Relaxed point defects in NbScO4 (P2/c)

Each is one defect in a periodic cell, named by the atoms that it adds and removes. Nearby atoms may have rearranged, and its site needn't be the most stable one. Unless it was free, the lattice is the bulk crystal's, which may come from another functional.

One Sc vacancy (Nb16O64Sc15, net moment 1 μB), relaxed in r2SCAN:
95
Lattice="9.6424 -5.6885 0.0343 -19.2848 0 -0.0686 0.228 5.6885 -10.1828" pbc="T T T"
O -15.287 5.024 -9.939
O -10.412 5.02 -9.875
O -0.901 5.067 -9.897
O -5.779 2.073 -9.832
O -10.78 2.168 -9.752
O 3.709 2.096 -9.665
O -1.12 2.171 -9.693
Sc -16.673 3.885 -8.951
Nb -9.474 1.047 -8.943
Nb -4.632 1.02 -8.918
Nb 0.213 1.057 -8.856
Sc -2.247 3.84 -8.92
Sc -11.846 3.899 -8.948
Nb 5.055 1.125 -8.757
O -8.321 2.172 -8.138
O -3.384 2.193 -8.109
O -12.998 2.257 -8.102
O 1.419 2.265 -8.089
O -8.453 -0.619 -8.022
O 5.969 -0.594 -8.022
O -3.593 -0.642 -7.936
O 1.188 -0.443 -7.896
O -5.747 0.561 -7.355
O -10.583 0.565 -7.339
O -0.971 0.63 -7.317
O 3.924 0.606 -7.29
O -15.563 3.457 -7.219
O -10.754 3.507 -7.206
O -1.139 3.478 -7.175
O -5.834 3.42 -7.121
Sc -7.093 1.937 -6.553
Nb -9.533 -1.064 -6.44
Nb -4.685 -1.062 -6.368
Nb 4.927 -1.079 -6.369
Nb 0.176 -1.003 -6.422
Sc -11.862 1.828 -6.367
Sc -2.309 1.808 -6.36
Sc 2.512 1.786 -6.362
O -8.257 -2.189 -5.609
O 1.399 -2.163 -5.555
O -3.414 -2.187 -5.549
O 6.243 -2.17 -5.527
O -8.441 0.639 -5.506
O -13.261 0.633 -5.449
O -3.702 0.619 -5.425
O 1.168 0.626 -5.357
O -10.553 -0.617 -4.806
O -5.771 -0.628 -4.763
O -0.945 -0.579 -4.773
O 3.88 -0.61 -4.766
O -15.649 2.156 -4.704
O -10.772 2.185 -4.646
O -6.038 2.199 -4.646
O -1.184 2.201 -4.602
Nb -9.443 1.027 -3.96
Sc -7.168 -1.87 -3.873
Sc -11.966 -1.833 -3.869
Sc -2.226 -1.84 -3.858
Nb -14.353 1.039 -3.899
Nb -4.809 1.07 -3.88
Sc 2.477 -1.772 -3.817
Nb 0.059 1.045 -3.79
O -8.338 -3.478 -2.978
O -3.468 -3.511 -3.028
O 1.338 -3.496 -3.017
O 6.132 -3.538 -2.981
O -3.668 -0.654 -2.906
O -13.332 -0.63 -2.917
O -8.505 -0.578 -2.925
O 1.097 -0.594 -2.843
O -15.457 0.549 -2.301
O -5.841 0.544 -2.251
O -10.689 0.578 -2.285
O -5.954 -2.318 -2.233
O -1.06 0.594 -2.223
O -1.223 -2.214 -2.063
O 3.597 -2.225 -2.069
O -10.849 -2.198 -2.048
Nb -4.755 -1.108 -1.477
Nb -9.75 -0.825 -1.388
Sc -7.122 -3.942 -1.295
Sc 2.431 -3.861 -1.257
Nb -14.424 -1.073 -1.332
Nb 0.007 -1.039 -1.253
Sc -2.429 -3.863 -1.248
Sc 7.192 -3.927 -1.215
O -7.826 -1.747 -0.561
O -13.212 -2.273 -0.5
O -3.595 -2.204 -0.489
O 1.3 -2.148 -0.463
O -8.63 -5.018 -0.374
O 0.911 -4.925 -0.386
O -3.706 -5.17 -0.317
O 5.605 -5.211 -0.253
O -6.827 -0.962 -0.237
